Relaxed point defects in Co5Ga (C2/m)

Each is one defect in a periodic cell, named by the atoms that it adds and removes. Nearby atoms may have rearranged, and its site needn't be the most stable one. Unless it was free, the lattice is the bulk crystal's, which may come from another functional.

One interstitial F atom (Co60FGa12, net moment 103.5 μB), relaxed in r2SCAN with the lattice free:
73
Lattice="-4.834 0 -9.5586 10.4574 5.3706 4.7413 20.9148 0 9.4827" pbc="T T T"
Co 0.78 1.826 -6.41
Co -0.811 0.02 -5.566
Co 3.274 1.813 -5.566
Co 1.602 0.247 -4.797
Co 5.64 1.791 -4.802
Co 5.64 5.357 -4.802
Co 4.014 0.02 -4.029
Co 4.001 3.574 -4.032
Co 6.436 0.006 -3.241
Co 2.424 1.826 -3.184
Co 6.418 3.574 -3.242
Ga 8.772 3.574 -2.462
Ga 0.811 0.005 -2.383
Ga 4.828 1.795 -2.411
Co 11.076 3.574 -1.844
Co 3.235 0.035 -1.556
Co 7.225 1.772 -1.612
Co 13.933 3.574 -0.909
Co 5.655 0.007 -0.789
Co 9.647 1.757 -0.824
Co 5.649 3.574 -0.801
Co 12.059 1.531 -0.056
Co 7.999 3.574 -0.072
F 12.059 3.574 -0.056
Co 4.019 1.806 -0.018
Co 16.119 3.574 -0.039
Co 6.403 1.79 0.712
Co 14.472 1.757 0.713
Co 2.382 0.007 0.754
Co 10.185 3.574 0.797
Co 4.803 0.035 1.52
Co 8.826 1.747 1.52
Co 16.893 1.772 1.501
Co 13.042 3.574 1.733
Ga 7.226 0.005 2.347
Ga 19.29 1.795 2.299
Ga 7.267 3.574 2.344
Ga 19.29 5.353 2.299
Ga 11.269 1.772 2.358
Ga 15.347 3.574 2.351
Co 17.683 0.006 3.129
Co 17.7 3.574 3.131
Co 21.695 5.322 3.073
Co 9.669 0.031 3.186
Co 13.692 1.742 3.186
Co 9.683 3.574 3.189
Co 20.117 3.574 3.92
Co 24.188 5.335 3.916
Co 16.113 1.771 3.952
Co 12.094 3.574 4.006
Co 18.479 1.791 4.691
Co 14.476 3.574 4.724
Co 22.517 3.574 4.686
Co 18.479 5.357 4.691
Co 16.858 3.574 5.442
Co 12.84 1.771 5.495
Co 20.845 1.813 5.455
Co 20.845 5.335 5.455
Co 19.283 0.031 6.261
Co 15.26 1.742 6.262
Co 19.269 3.574 6.258
Co 23.338 5.322 6.299
Ga 17.684 1.772 7.089
Ga 21.685 3.574 7.104
Ga 25.743 5.353 7.072
Co 20.127 1.747 7.927
Co 24.126 3.574 7.917
Co 22.549 1.79 8.736
Co 22.549 5.358 8.736
Co 24.934 5.342 9.465
Co 23.304 3.574 10.248
Co 27.318 5.358 10.194
Co 25.741 3.574 11.013
